Relaxed point defects in Zr5C4 (R-3m)

Each is one defect in a periodic cell, named by the atoms that it adds and removes. Nearby atoms may have rearranged, and its site needn't be the most stable one. Unless it was free, the lattice is the bulk crystal's, which may come from another functional.

P in place of one Zr atom (C36PZr44, net moment 1.2 μB), relaxed in r2SCAN:
81
Lattice="-5.0222 -8.6987 0 10.0444 0 0 0 3.8661 13.4991" pbc="T T T"
Zr -3.349 -5.8 0.003
Zr 0 -5.801 0.003
Zr 3.349 -5.8 0.003
Zr 1.675 -2.899 -0.001
Zr 5.022 -2.899 0.005
Zr 8.369 -2.899 -0.001
Zr 0 0.002 0.008
Zr 3.348 0.001 0.003
Zr 6.696 0.001 0.003
C -3.35 -7.735 1.367
C 0 -7.732 1.363
C 3.35 -7.735 1.367
C -1.672 -4.834 1.364
C 1.672 -4.834 1.364
C 5.022 -4.833 1.364
C 0 -1.93 1.37
C 3.347 -1.931 1.367
C 6.697 -1.931 1.367
Zr 0 -3.864 2.649
Zr 3.345 -3.871 2.646
Zr 6.7 -3.871 2.646
Zr 5.022 -0.962 2.645
Zr -1.679 -6.766 2.653
Zr 1.679 -6.766 2.653
Zr 5.022 -6.764 2.658
Zr 1.674 -0.967 2.654
Zr 8.37 -0.967 2.654
C -3.345 -5.81 4.122
C 3.345 -5.81 4.122
C -1.663 -2.898 4.125
C 1.663 -2.898 4.125
C 5.022 -2.901 4.127
C 3.34 0.007 4.128
C 6.704 0.007 4.128
C 0 -5.798 4.15
C 0 -0.002 4.193
Zr -1.684 -4.829 5.294
Zr 1.684 -4.829 5.294
Zr 5.022 -4.839 5.286
Zr 0 -1.95 5.315
Zr 3.344 -1.932 5.282
Zr 6.7 -1.932 5.282
Zr 1.686 0.976 5.318
Zr 5.022 0.958 5.293
Zr 8.359 0.976 5.318
Zr -3.356 -5.768 8.193
Zr 0 -5.799 8.203
Zr 3.356 -5.768 8.193
Zr -1.705 -2.908 8.193
Zr 1.705 -2.908 8.193
Zr 5.022 -2.899 8.212
Zr 3.371 -0.022 8.194
Zr 6.673 -0.022 8.194
P 0 0.001 8.603
C 0 -1.808 9.263
C 1.567 0.905 9.264
C 8.478 0.905 9.264
C -1.672 -4.833 9.359
C 1.672 -4.833 9.359
C 5.022 -4.837 9.368
C 3.344 -1.93 9.368
C 6.7 -1.93 9.368
C 5.022 0.969 9.36
Zr -1.674 -0.967 10.841
Zr 1.674 -0.967 10.841
Zr 0 1.934 10.843
Zr -3.349 -3.866 10.856
Zr 0 -3.874 10.855
Zr 3.349 -3.866 10.856
Zr 5.022 -0.966 10.856
Zr 3.357 1.938 10.856
Zr 6.688 1.938 10.856
C -1.67 -2.898 12.119
C 1.67 -2.898 12.119
C 5.022 -2.899 12.128
C 0 0.002 12.107
C 3.343 0.004 12.12
C 6.701 0.004 12.12
C 1.676 2.894 12.12
C 5.022 2.9 12.119
C 8.369 2.894 12.12

P in place of one C atom (C35PZr45, net moment 2.6 μB), relaxed in r2SCAN:
81
Lattice="-5.0222 -8.6987 0 10.0444 0 0 0 3.8661 13.4991" pbc="T T T"
Zr 0 0 0.006
C -3.346 -7.731 1.361
C 0 -7.731 1.356
C 3.346 -7.731 1.361
C -1.673 -4.833 1.357
C 1.673 -4.833 1.357
C 5.022 -4.825 1.35
C 0 -1.935 1.361
C 3.354 -1.936 1.35
C 6.69 -1.936 1.35
Zr -1.666 -6.761 2.634
Zr 1.666 -6.761 2.634
Zr 5.022 -6.705 2.623
Zr 0 -3.874 2.635
Zr 3.345 -3.867 2.647
Zr 6.7 -3.867 2.647
Zr 1.726 -0.996 2.623
Zr 5.022 -0.962 2.647
Zr 8.318 -0.996 2.623
C -3.341 -5.776 4.108
C 0 -5.799 4.118
C 3.341 -5.776 4.108
C -1.69 -2.917 4.108
C 1.69 -2.917 4.108
C 5.022 -2.898 4.143
C 3.372 -0.004 4.108
C 6.673 -0.004 4.108
P 0 0.001 4.286
Zr -1.681 -4.827 5.277
Zr 1.681 -4.827 5.277
Zr 5.022 -4.841 5.297
Zr 3.339 -1.927 5.297
Zr 6.705 -1.927 5.297
Zr 5.022 0.959 5.277
Zr 0 -2.177 5.408
Zr 1.887 1.091 5.408
Zr 8.158 1.091 5.408
Zr -3.354 -5.794 8.218
Zr 0 -5.8 8.192
Zr 3.354 -5.794 8.218
Zr -1.683 -2.899 8.216
Zr 1.683 -2.899 8.216
Zr 5.022 -2.901 8.216
Zr 0 -0.001 8.199
Zr 3.349 -0.011 8.218
Zr 6.695 -0.011 8.218
C -1.669 -4.837 9.356
C 1.669 -4.837 9.356
C 5.022 -4.829 9.375
C 0 -1.927 9.366
C 3.353 -1.937 9.374
C 6.691 -1.937 9.374
C 1.669 0.963 9.366
C 5.022 0.972 9.354
C 8.376 0.963 9.366
Zr 0 -3.866 10.846
Zr -1.671 -0.966 10.849
Zr 1.671 -0.966 10.849
Zr 3.348 1.933 10.849
Zr 6.697 1.933 10.849
Zr -3.35 -3.867 10.855
Zr 3.35 -3.867 10.855
Zr 5.022 -0.969 10.855
Zr 0 1.932 10.852
C -1.674 -2.902 12.123
C 1.674 -2.902 12.123
C 5.022 -2.899 12.127
C 0 0.001 12.125
C 3.347 0 12.122
C 6.698 0 12.122
C 1.676 2.899 12.124
C 5.022 2.901 12.12
C 8.369 2.899 12.124
Zr -1.672 -4.829 13.49
Zr 1.672 -4.829 13.49
Zr -3.343 -1.933 13.491
Zr 0 -1.933 13.491
Zr 3.343 -1.933 13.491
Zr -1.672 0.963 13.49
Zr 1.672 0.963 13.49
Zr 5.022 0.967 13.497
